Relaxed structures: Fm-3m Pt(100) on Fm-3m ThGe(100)

5 cells of Pt(100) on 2 of ThGe(100), with [031] along [001]; the film is strained by −2.4% and −2.4% in the plane and +3.6% along its normal. The learned potential PET-MAD placed the film on the substrate, for up to three pairs of terminations. DFT then relaxed up to 6 Å on each side of the interface, with the rest of the substrate held and the rest of the film rigid, and the same atoms of each slab alone.

The interface (Ge8Pt30Th8), relaxed in r2SCAN+rVV10:
46
Lattice="4.2951 4.2951 0 -4.2951 4.2951 0 0 0 35.84" pbc="T T F"
Ge -4.288 4.295 7.128
Ge 0.007 4.295 7.128
Th -2.142 2.148 7.296
Th -2.142 6.444 7.296
Th 0.002 0.004 10.247
Ge -2.15 2.153 10.228
Ge 2.146 2.153 10.228
Th 0.002 4.299 10.247
Ge -0.003 0.007 13.23
Ge -0.003 4.302 13.214
Th -2.15 2.155 13.274
Th 2.145 2.155 13.274
Th -0.005 0.007 16.269
Ge -2.152 2.156 16.324
Ge 2.138 2.159 16.324
Th -0.008 4.306 16.254
Pt 0.827 2.548 18.455
Pt -1.771 3.47 18.455
Pt 1.749 5.145 18.456
Pt -0.848 6.068 18.456
Pt -0.011 0.014 18.931
Pt -0.012 4.309 20.54
Pt -0.869 1.798 20.686
Pt 2.498 3.452 20.686
Pt -2.522 5.165 20.686
Pt 0.845 6.819 20.686
Pt -0.012 0.014 22.671
Pt 0.853 2.603 22.689
Pt -1.718 3.443 22.689
Pt 1.694 5.174 22.689
Pt -0.878 6.015 22.689
Pt -0.871 1.732 24.704
Pt 2.565 3.45 24.704
Pt -0.012 4.309 24.704
Pt -2.59 5.168 24.704
Pt 0.847 6.886 24.704
Pt -0.013 0.014 26.734
Pt 0.846 2.591 26.734
Pt -1.731 3.45 26.734
Pt 1.705 5.168 26.734
Pt -0.872 6.027 26.734
Pt -0.872 1.733 28.716
Pt 2.564 3.451 28.716
Pt -0.013 4.31 28.716
Pt -2.59 5.169 28.716
Pt 0.846 6.887 28.716

The strained slab of Fm-3m Pt(100) alone (Pt30), relaxed in r2SCAN+rVV10:
30
Lattice="4.2951 4.2951 0 -4.2951 4.2951 0 0 0 24" pbc="T T F"
Pt -0.022 0.026 6.99
Pt 0.837 2.603 6.99
Pt -1.74 3.462 6.99
Pt 1.696 5.18 6.99
Pt -0.882 6.039 6.99
Pt -0.881 1.743 8.966
Pt 2.555 3.461 8.966
Pt -0.022 4.32 8.966
Pt -2.599 5.179 8.966
Pt 0.837 6.897 8.966
Pt -0.022 0.022 10.983
Pt 0.837 2.599 10.983
Pt -1.74 3.458 10.983
Pt 1.696 5.176 10.983
Pt -0.881 6.035 10.983
Pt -0.88 1.738 13.01
Pt 2.556 3.456 13.01
Pt -0.021 4.315 13.01
Pt -2.598 5.174 13.01
Pt 0.838 6.892 13.01
Pt 0.837 2.597 15.041
Pt -1.74 3.456 15.041
Pt 4.273 4.315 15.041
Pt 1.696 5.174 15.041
Pt -0.881 6.033 15.041
Pt -0.881 1.739 17.022
Pt 2.556 3.457 17.022
Pt -0.021 4.316 17.022
Pt -2.599 5.175 17.022
Pt 0.838 6.893 17.022
